Relaxed structures from a DFT study of one Al atom on free-standing graphene with a single C vacancy, at 6% biaxial tension

They can include metastable forms and reference structures, such as a clean host or a free molecule. Learned potentials proposed many of the starting structures, and made any amorphous part.

A slab (AlC71, net moment 1 μB), relaxed in r2SCAN+rVV10:
72
Lattice="15.6122 0 0 -7.8061 13.5206 0 0 0 14" pbc="T T F"
Al -0.001 0 0.023
C 2.643 1.527 0.02
C 5.23 1.5 0.018
C 7.805 1.501 0.018
C 10.38 1.5 0.018
C 12.967 1.527 0.019
C -0.001 1.823 0.021
C 3.911 2.259 0.019
C 6.51 2.254 0.018
C 9.099 2.254 0.018
C 11.698 2.259 0.019
C -1.317 2.4 0.02
C 1.315 2.4 0.02
C 3.913 3.781 0.018
C 6.508 3.758 0.018
C 9.102 3.758 0.018
C 11.697 3.781 0.018
C -1.334 3.859 0.019
C 1.332 3.859 0.019
C 5.206 4.512 0.018
C 7.805 4.507 0.018
C 10.404 4.513 0.018
C -2.627 4.564 0.018
C -0.001 4.578 0.018
C 2.624 4.564 0.018
C -2.612 6.038 0.018
C 2.61 6.038 0.018
C 5.201 6.01 0.018
C 7.805 6.005 0.018
C 10.408 6.01 0.018
C -0.001 6.051 0.018
C -3.902 6.762 0.018
C -1.303 6.783 0.017
C 1.301 6.783 0.017
C 3.9 6.762 0.017
C 6.501 6.755 0.018
C 9.109 6.755 0.018
C -3.884 8.241 0.018
C 3.882 8.241 0.017
C 6.488 8.24 0.018
C 9.122 8.24 0.018
C -1.296 8.266 0.017
C 1.293 8.266 0.017
C -5.168 8.966 0.018
C -2.585 9.002 0.017
C -0.002 9.014 0.017
C 2.582 9.002 0.017
C 5.166 8.965 0.018
C 7.805 9.003 0.019
C -5.132 10.437 0.019
C 5.13 10.437 0.018
C -2.567 10.495 0.018
C -0.001 10.509 0.017
C 2.565 10.495 0.017
C 7.805 10.467 0.02
C -6.388 11.181 0.02
C -3.843 11.232 0.019
C 3.84 11.232 0.018
C 6.385 11.181 0.02
C -1.283 11.257 0.017
C 1.28 11.257 0.017
C -6.229 12.609 0.021
C 6.226 12.609 0.02
C -3.799 12.746 0.019
C 3.797 12.745 0.018
C -1.273 12.763 0.018
C 1.271 12.763 0.017
C -5.072 13.461 0.02
C -2.543 13.513 0.018
C -0.001 13.518 0.017
C 2.54 13.513 0.018
C 5.069 13.46 0.019

A slab (C71), relaxed in r2SCAN+rVV10:
71
Lattice="15.6122 0 0 -7.8061 13.5206 0 0 0 14" pbc="T T F"
C 2.624 1.526 0.004
C 5.217 1.501 0.006
C 7.807 1.499 0.007
C 10.399 1.497 0.006
C 13 1.508 0.004
C 0.02 1.782 0.002
C 11.715 2.249 0.005
C -1.301 2.321 0.003
C 1.322 2.338 0.004
C 3.904 2.258 0.006
C 6.507 2.252 0.007
C 9.108 2.251 0.006
C -1.312 3.816 0.005
C 1.323 3.826 0.005
C 3.909 3.773 0.006
C 6.508 3.757 0.007
C 9.108 3.755 0.006
C 11.709 3.766 0.006
C -2.61 4.538 0.006
C 2.617 4.545 0.006
C 5.205 4.51 0.007
C 7.807 4.506 0.007
C 10.41 4.507 0.006
C 0.002 4.552 0.006
C -2.606 6.026 0.006
C -0.001 6.037 0.007
C 2.606 6.029 0.007
C 5.202 6.01 0.007
C 7.806 6.005 0.006
C 10.411 6.01 0.006
C -3.903 6.763 0.006
C -1.302 6.776 0.007
C 1.3 6.776 0.007
C 3.9 6.762 0.007
C 6.502 6.757 0.006
C 9.109 6.758 0.006
C 3.887 8.248 0.007
C 6.492 8.248 0.006
C -3.896 8.255 0.006
C -1.3 8.268 0.007
C 1.294 8.266 0.008
C 9.114 8.251 0.005
C -5.189 8.992 0.006
C -2.595 9.011 0.007
C -0.005 9.016 0.008
C 2.587 9.006 0.007
C 5.178 8.981 0.006
C 7.802 9.01 0.005
C -5.168 10.481 0.005
C -2.586 10.506 0.007
C -0.005 10.512 0.008
C 2.577 10.502 0.007
C 5.154 10.461 0.005
C 7.796 10.484 0.004
C -6.465 11.233 0.003
C 3.864 11.242 0.006
C 6.442 11.205 0.003
C -3.878 11.252 0.006
C -1.296 11.262 0.007
C 1.286 11.26 0.008
C -6.29 12.645 0.002
C 6.272 12.611 0.002
C 3.845 12.747 0.005
C -3.855 12.755 0.005
C -1.291 12.766 0.007
C 1.284 12.763 0.007
C -5.155 13.502 0.004
C -2.577 13.517 0.006
C -0.003 13.518 0.007
C 2.571 13.511 0.006
C 5.145 13.486 0.003
